Relaxed point defects in SrCaO2 (R-3m)

Each is one defect in a periodic cell, named by the atoms that it adds and removes. Nearby atoms may have rearranged, and its site needn't be the most stable one. Unless it was free, the lattice is the bulk crystal's, which may come from another functional.

F in place of one O atom (Ca16FO31Sr16, charge +1), loosely relaxed in r2SCAN+rVV10:
64
Lattice="7.0088 -4.0465 -5.7452 0 8.0931 -5.7452 7.0088 4.0465 5.7452" pbc="T T T"
O 7.012 2.044 -9.948
O 5.272 5.05 -9.944
O 8.748 5.048 -9.947
F 7.016 4.045 -7.262
Sr 7.008 -4.043 -5.745
Sr 7.009 1.968 -5.702
Sr 5.21 5.084 -5.705
Sr 8.815 5.088 -5.699
O 8.749 3.041 -4.251
O 7.011 6.055 -4.252
O 3.517 -0.002 -4.226
O 7.011 -0.002 -4.229
O 10.507 -0.003 -4.226
O 1.757 3.043 -4.223
O 5.271 3.043 -4.25
O 12.268 3.043 -4.221
O 3.505 6.072 -4.231
O 10.52 6.075 -4.228
O 5.253 9.098 -4.225
O 8.776 9.099 -4.222
Ca 3.51 -2.02 -2.871
Ca 7.011 -1.944 -2.923
Ca 5.245 1.019 -2.868
Ca 8.778 1.02 -2.868
Ca 3.508 4.032 -2.869
Ca 7.012 4.048 -2.867
Ca 10.518 4.034 -2.87
Ca 0.006 4.052 -2.874
Ca 1.824 7.042 -2.921
Ca 12.204 7.042 -2.919
Ca 5.272 7.089 -2.868
Ca 8.748 7.088 -2.867
O 5.285 -1.032 -1.519
O 8.743 -1.035 -1.524
O 3.514 2.028 -1.528
O 7.011 2.02 -1.537
O 10.509 2.03 -1.53
O 1.746 5.088 -1.518
O 5.256 5.059 -1.536
O 8.767 5.058 -1.536
O 12.275 5.084 -1.522
O 3.478 8.086 -1.523
O 7.01 8.088 -1.529
O 10.545 8.087 -1.524
Sr 3.506 0.014 -0.018
Sr 7.017 0.015 0.003
Sr 10.517 0.016 -0.019
Sr 1.765 3.026 -0.017
Sr 5.271 3.042 0.005
Sr 8.752 3.04 0.006
Sr 12.258 3.024 -0.015
Sr 3.521 6.066 0.001
Sr 7.012 6.06 0.002
Sr 10.504 6.066 -0.001
Sr 5.271 9.097 -0.013
Sr 8.752 9.096 -0.016
O 7.011 4.049 1.528
Ca 3.503 2.025 2.869
Ca 7.013 2.029 2.863
Ca 5.262 5.054 2.868
Ca 8.761 5.054 2.867
O 5.254 3.029 4.225
O 8.766 3.032 4.229
O 7.012 6.077 4.222

F in place of one O atom (Ca16FO31Sr16, charge +1), relaxed in HSE06:
64
Lattice="7.0088 -4.0465 -5.7452 0 8.0931 -5.7452 7.0088 4.0465 5.7452" pbc="T T T"
O 7.012 2.045 -9.95
O 5.276 5.048 -9.948
O 8.747 5.048 -9.948
F 7.013 4.046 -7.263
Sr 7.01 1.963 -5.695
Sr 5.206 5.088 -5.695
Sr 8.819 5.089 -5.693
O 5.272 3.043 -4.252
O 8.75 3.042 -4.253
O 7.012 6.056 -4.254
O 3.516 -0.001 -4.229
O 7.012 0.004 -4.239
O 10.508 -0.002 -4.229
O 1.757 3.043 -4.227
O 12.266 3.043 -4.227
O 3.51 6.07 -4.239
O 10.515 6.07 -4.238
O 5.254 9.098 -4.228
O 8.772 9.099 -4.227
Ca 3.508 -2.022 -2.874
Ca 7.012 -1.928 -2.932
Ca 5.244 1.021 -2.867
Ca 8.779 1.022 -2.867
Ca 0.004 4.049 -2.874
Ca 3.509 4.03 -2.869
Ca 7.012 4.048 -2.866
Ca 10.516 4.03 -2.868
Ca 1.836 7.034 -2.93
Ca 12.188 7.034 -2.93
Ca 5.275 7.089 -2.867
Ca 8.747 7.088 -2.867
O 5.283 -1.035 -1.519
O 8.742 -1.036 -1.52
O 3.512 2.027 -1.521
O 7.011 2.019 -1.529
O 10.511 2.027 -1.521
O 1.746 5.089 -1.518
O 5.255 5.06 -1.528
O 8.768 5.06 -1.528
O 12.276 5.088 -1.52
O 3.476 8.085 -1.521
O 7.011 8.089 -1.521
O 10.547 8.086 -1.521
Sr 0.002 0.002 -0.002
Sr 3.508 0.014 -0.018
Sr 7.013 0.011 0.003
Sr 10.515 0.015 -0.018
Sr 1.767 3.028 -0.017
Sr 5.267 3.039 0.004
Sr 8.757 3.038 0.004
Sr 12.257 3.028 -0.016
Sr 3.516 6.067 0.002
Sr 7.012 6.064 0.003
Sr 10.508 6.067 0.002
Sr 5.27 9.096 -0.016
Sr 8.753 9.096 -0.016
O 7.012 4.048 1.518
Ca 3.506 2.025 2.871
Ca 7.012 2.03 2.866
Ca 5.264 5.055 2.868
Ca 8.76 5.055 2.868
O 5.256 3.032 4.231
O 8.767 3.033 4.232
O 7.012 6.075 4.229

F in place of one O atom (Ca16FO31Sr16, atomic moments summing to 0.3 μB), relaxed in HSE06:
64
Lattice="7.0088 -4.0465 -5.7452 0 8.0931 -5.7452 7.0088 4.0465 5.7452" pbc="T T T"
O 7.012 2.044 -9.942
O 5.271 5.049 -9.944
O 8.749 5.046 -9.942
F 7.016 4.037 -7.269
Sr 7.011 1.963 -5.693
Sr 5.21 5.087 -5.699
Sr 8.815 5.089 -5.695
O 3.516 0.001 -4.223
O 7.009 0.009 -4.232
O 10.508 -0.001 -4.221
O 1.753 3.041 -4.222
O 5.273 3.039 -4.245
O 8.746 3.041 -4.248
O 12.27 3.04 -4.22
O 3.509 6.074 -4.237
O 7.012 6.053 -4.236
O 10.511 6.076 -4.235
O 5.254 9.099 -4.225
O 8.77 9.097 -4.224
Ca 3.509 -2.022 -2.876
Ca 7.011 -1.928 -2.93
Ca 5.246 1.022 -2.866
Ca 8.777 1.022 -2.866
Ca 3.508 4.03 -2.866
Ca 7.011 4.045 -2.865
Ca 10.516 4.03 -2.867
Ca 0.006 4.05 -2.875
Ca 1.842 7.035 -2.933
Ca 12.183 7.035 -2.932
Ca 5.273 7.091 -2.868
Ca 8.748 7.09 -2.867
O 5.274 -1.028 -1.527
O 8.753 -1.032 -1.53
O 3.512 2.022 -1.529
O 7.013 2.018 -1.526
O 10.514 2.023 -1.53
O 1.746 5.092 -1.522
O 5.26 5.062 -1.535
O 8.765 5.062 -1.533
O 12.279 5.089 -1.527
O 3.477 8.087 -1.523
O 7.013 8.085 -1.528
O 10.546 8.088 -1.525
Sr 0.003 0 0
Sr 3.508 0.014 -0.014
Sr 7.013 0.001 -0.002
Sr 10.515 0.015 -0.014
Sr 1.765 3.029 -0.017
Sr 5.263 3.041 0.002
Sr 8.758 3.04 0.004
Sr 12.258 3.03 -0.015
Sr 3.517 6.066 -0.001
Sr 7.012 6.063 0.004
Sr 10.508 6.068 -0.002
Sr 5.27 9.098 -0.015
Sr 8.754 9.097 -0.014
O 7.01 4.051 1.52
Ca 3.507 2.023 2.865
Ca 7.012 2.03 2.869
Ca 5.265 5.054 2.866
Ca 8.759 5.054 2.868
O 5.253 3.035 4.225
O 8.771 3.034 4.225
O 7.011 6.074 4.225
